Relaxed surfaces of SrTeO4 (I41/a)

Miller indices refer to the conventional cell with roughly a = 5.4 Å, c = 12.2 Å. A slab's termination, or an adsorbate's site, needn't be the most stable one. Unless it was free, the lattice is the bulk crystal's, which may come from another functional.

A (001) slab (16 O, 4 Sr and 4 Te atoms), relaxed in r2SCAN:
24
Lattice="5.4671 0 0 0 5.4671 0 0 0 26.3213" pbc="T T F"
O 4.255 3.174 7.734
O 1.212 5.027 7.734
Sr 2.734 1.367 8.713
Te 0 4.1 8.711
O 0.903 2.816 9.673
O 4.564 5.385 9.673
O 3.575 2.792 10.691
O 1.893 5.409 10.691
Sr 0 1.367 11.679
Te 2.734 4.1 11.651
O 1.438 3.281 12.641
O 4.029 4.919 12.641
O 1.438 0.548 13.681
O 4.029 2.186 13.681
Sr 0 4.1 14.643
Te 2.734 1.367 14.671
O 3.575 0.058 15.63
O 1.893 2.676 15.63
O 0.903 0.082 16.648
O 4.564 2.651 16.648
Te 0 1.367 17.61
Sr 2.734 4.1 17.608
O 4.255 0.44 18.587
O 1.212 2.293 18.587

A (112) slab (32 O, 8 Sr and 8 Te atoms), relaxed in r2SCAN:
48
Lattice="7.111 0 0 0 7.7317 0 0 0 28.7234" pbc="T T F"
O 1.591 0.802 7.6
O 4.698 0.455 8.695
O 6.987 6.253 8.808
O 4.312 5.196 9.176
Te 1.751 0.995 9.363
Te 5.357 6.686 9.472
Sr 5.206 2.775 9.575
Sr 1.811 4.942 9.623
O 2.73 2.534 9.688
O 0.138 1.419 10.154
O 2.375 7.268 10.301
O 6.774 4.398 10.961
O 5.359 7 11.285
O 4.834 2.541 12.022
O 2.596 4.415 11.952
O 2.208 1.407 12.513
Sr 6.809 0.954 12.683
Te 6.768 4.809 12.741
Sr 3.241 6.793 12.727
Te 3.207 2.903 12.773
O 0.676 6.308 12.962
O 5.129 5.134 13.478
O 0.32 3.329 13.582
O 4.687 0.636 14.158
O 3.23 3.23 14.565
O 0.486 0.537 15.141
O 2.788 6.464 15.245
O 0.13 5.289 15.761
Te 4.71 0.963 15.95
Sr 1.109 2.912 16.04
Sr 4.676 4.804 15.996
Te 1.149 6.789 15.982
O 5.709 2.459 16.21
O 3.083 1.325 16.702
O 5.321 7.183 16.772
O 2.558 4.597 17.439
O 1.143 7.2 17.763
O 5.542 4.33 18.422
O 0.669 2.447 18.569
O 5.187 1.332 19.036
Sr 2.711 1.091 19.148
Sr 6.106 6.656 19.1
Te 2.56 4.911 19.252
Te 6.166 2.871 19.36
O 3.605 6.402 19.548
O 0.93 5.345 19.916
O 3.219 3.411 20.028
O 6.326 3.063 21.123

A (101) slab (24 O, 6 Sr and 6 Te atoms), relaxed in r2SCAN:
36
Lattice="5.4671 0 0 -2.7336 6.5646 0 0 0 29.0692" pbc="T T F"
O -0.301 2.079 7.606
Sr 1.299 0.173 7.943
O 3.362 4.391 8.084
O 0.575 5.373 8.57
Te 4.106 2.911 8.825
O 2.717 1.765 9.189
O -0.06 0.281 9.937
Te 1.353 5.604 10.189
O -0.505 3.255 10.411
O 2.189 4.186 10.971
O 0.064 6.19 11.346
Sr 1.375 1.796 11.439
Sr -1.364 4.497 12.657
O 5.413 0.096 12.779
O 3.291 2.084 13.142
O 0.549 3.014 13.555
Te 4.105 0.647 13.921
O 0.067 5.98 14.257
O 2.667 4.608 14.812
Te 1.363 3.376 15.148
O 4.919 1.009 15.514
O 2.176 1.939 15.927
O 0.054 3.927 16.291
Sr -1.37 6.09 16.413
Sr 4.093 2.227 17.63
O 2.67 4.398 17.723
O 0.545 6.402 18.098
O 0.505 0.768 18.658
Te 1.381 4.983 18.88
O 0.06 3.742 19.132
O 2.75 2.258 19.88
Te 1.361 1.112 20.245
O 2.159 5.214 20.5
O -0.629 6.196 20.985
Sr -1.299 3.85 21.126
O 0.301 1.944 21.463

A (114) slab (40 O, 10 Sr and 10 Te atoms), relaxed in r2SCAN:
60
Lattice="7.7317 0 0 3.8659 9.7674 0 0 0 29.4225" pbc="T T F"
O 8.111 8.492 7.891
Te 7.078 8.296 9.362
Sr 10.56 8.422 9.403
O 5.44 9.171 9.494
O 3.496 1.571 9.599
O 6.688 6.553 9.651
O 6.495 1.141 9.92
O 2.981 6.028 10.021
Sr 1.183 1.757 10.541
O 5.274 3.754 10.467
Te 4.975 1.974 10.57
O 8.363 8.776 10.596
O 2.43 3.595 11.747
Te 2.826 5.385 11.705
Sr 6.659 5.336 11.785
O 3.387 8.382 11.896
O 4.635 1.43 12.294
O 7.231 2.832 12.381
O 9.063 6.177 12.398
O 6.332 7.779 12.404
O 1.409 0.654 12.738
O 4.315 5.65 12.734
Te 4.846 8.657 12.961
Sr 8.715 8.68 12.987
Sr 2.938 2.316 14.058
Te 6.818 2.273 14.07
O 6.54 0.469 14.209
O 7.149 5.274 14.359
O 5.304 3.129 14.632
O 4.484 8.058 14.643
O 2.428 4.752 14.79
O 7.114 9.591 14.779
O 8.314 2.607 15.064
O 8.924 7.412 15.213
Sr 4.793 5.565 15.365
Te 8.645 5.608 15.353
Sr 10.614 8.968 16.436
Te 6.751 8.991 16.462
O 3.416 2.231 16.689
O 6.323 7.227 16.684
O 1.4 0.102 17.018
O 6.401 1.704 17.024
O 8.232 5.049 17.042
O 3.096 6.451 17.128
O 8.21 9.266 17.526
Sr 1.072 2.545 17.637
Te 4.906 2.496 17.718
O 5.302 4.286 17.676
O 10.966 8.873 18.826
Te 2.757 5.907 18.853
Sr 6.549 6.124 18.882
O 2.458 4.127 18.955
O 4.751 1.853 19.401
O 8.968 6.74 19.503
O 1.043 1.328 19.771
O 4.236 6.31 19.824
O 6.158 8.477 19.929
Sr 8.769 9.226 20.02
Te 4.52 9.352 20.06
O 11.219 9.157 21.532
